Relaxed structures: Pt(111) on ZrO2(110) (polar orthorhombic hafnia structure)

The metal film is strained to fit the substrate, and the learned potential PET-MAD placed it. DFT then relaxed the substrate's upper half and the film's two nearest planes, with the rest of the film rigid.

The substrate's slab alone (48 O and 24 Zr atoms), relaxed in r2SCAN+rVV10:
72
Lattice="-7.3076 0 0 0 -10.1686 0 0 0 29.5142" pbc="T T F"
O -2.486 -8.962 5.5
O -6.895 -6.737 5.522
O -2.486 -3.877 5.5
O -6.895 -1.652 5.522
O -2.376 -6.33 5.686
O -2.376 -1.245 5.686
Zr -4.077 -10.152 5.941
Zr -4.077 -5.068 5.941
O -5.995 -9.323 6.035
Zr -0.707 -5.159 5.969
O -5.995 -4.239 6.035
Zr -0.707 -0.075 5.969
O -4.48 -6.889 6.818
O -4.48 -1.805 6.818
Zr -6.332 -7.603 7.267
Zr -2.503 -7.635 7.251
Zr -2.503 -2.55 7.251
Zr -6.332 -2.519 7.267
O -0.806 -8.898 7.598
O -0.806 -3.813 7.598
O -3.681 -9.427 7.717
O -0.748 -6.336 7.718
O -3.681 -4.342 7.717
O -0.748 -1.252 7.718
O -5.965 -8.905 9.092
O -3.103 -6.914 9.13
O -5.965 -3.821 9.092
O -3.103 -1.829 9.13
O -5.863 -6.356 9.201
O -5.863 -1.271 9.201
Zr -0.378 -10.147 9.422
Zr -0.378 -5.062 9.422
Zr -4.197 -5.102 9.591
Zr -4.197 -0.018 9.591
O -2.206 -9.458 10.001
O -2.206 -4.373 10.001
O -0.691 -6.916 10.467
O -0.691 -1.832 10.467
Zr -6.017 -7.644 10.867
Zr -6.017 -2.56 10.867
Zr -2.528 -7.603 11.035
Zr -2.528 -2.519 11.035
O -7.113 -9.456 11.326
O -4.351 -8.897 11.256
O -7.113 -4.372 11.326
O -4.351 -3.813 11.256
O -4.25 -6.362 11.364
O -4.25 -1.278 11.364
O -2.158 -8.876 12.738
O -6.529 -6.882 12.742
O -2.158 -3.792 12.738
O -6.529 -1.798 12.742
O -2.101 -6.354 12.859
O -2.101 -1.269 12.859
Zr -3.882 -10.143 13.191
Zr -3.882 -5.059 13.191
Zr -0.403 -5.091 13.206
Zr -0.403 -0.007 13.206
O -5.734 -9.429 13.638
O -5.734 -4.345 13.638
O -4.218 -6.777 14.424
O -4.218 -1.693 14.424
Zr -2.199 -7.699 14.488
Zr -6.135 -7.609 14.518
Zr -2.199 -2.615 14.488
Zr -6.135 -2.525 14.518
O -0.53 -8.87 14.771
O -0.53 -3.786 14.771
O -3.321 -9.275 14.935
O -3.321 -4.191 14.935
O -0.42 -6.418 14.958
O -0.42 -1.333 14.958

The strained film alone (44 Pt atoms), relaxed in r2SCAN+rVV10:
44
Lattice="-7.3076 0 0 0 -10.1686 0 0 0 29.5142" pbc="T T F"
Pt -6.345 -10.166 17.257
Pt -3.687 -9.242 17.257
Pt -1.03 -8.318 17.257
Pt -5.68 -7.393 17.257
Pt -3.023 -6.469 17.257
Pt -0.366 -5.544 17.257
Pt -5.016 -4.62 17.257
Pt -2.359 -3.696 17.257
Pt -7.009 -2.771 17.257
Pt -4.352 -1.847 17.257
Pt -1.694 -0.922 17.257
Pt -0.63 -9.885 19.509
Pt -5.281 -8.961 19.509
Pt -2.623 -8.036 19.509
Pt -7.274 -7.112 19.509
Pt -4.616 -6.187 19.509
Pt -1.959 -5.263 19.509
Pt -6.609 -4.339 19.509
Pt -3.952 -3.414 19.509
Pt -1.295 -2.49 19.509
Pt -5.945 -1.565 19.509
Pt -3.288 -0.641 19.509
Pt -2.2 -9.584 21.727
Pt -6.85 -8.659 21.727
Pt -4.193 -7.735 21.727
Pt -1.536 -6.81 21.727
Pt -6.186 -5.886 21.727
Pt -3.529 -4.962 21.727
Pt -0.871 -4.037 21.727
Pt -5.522 -3.113 21.727
Pt -2.864 -2.188 21.727
Pt -0.207 -1.264 21.727
Pt -4.857 -0.339 21.727
Pt -3.75 -9.275 23.994
Pt -1.093 -8.351 23.994
Pt -5.743 -7.427 23.994
Pt -3.086 -6.502 23.994
Pt -0.428 -5.578 23.994
Pt -5.079 -4.653 23.994
Pt -2.421 -3.729 23.994
Pt -7.072 -2.804 23.994
Pt -4.414 -1.88 23.994
Pt -1.757 -0.956 23.994
Pt -6.407 -0.031 23.994
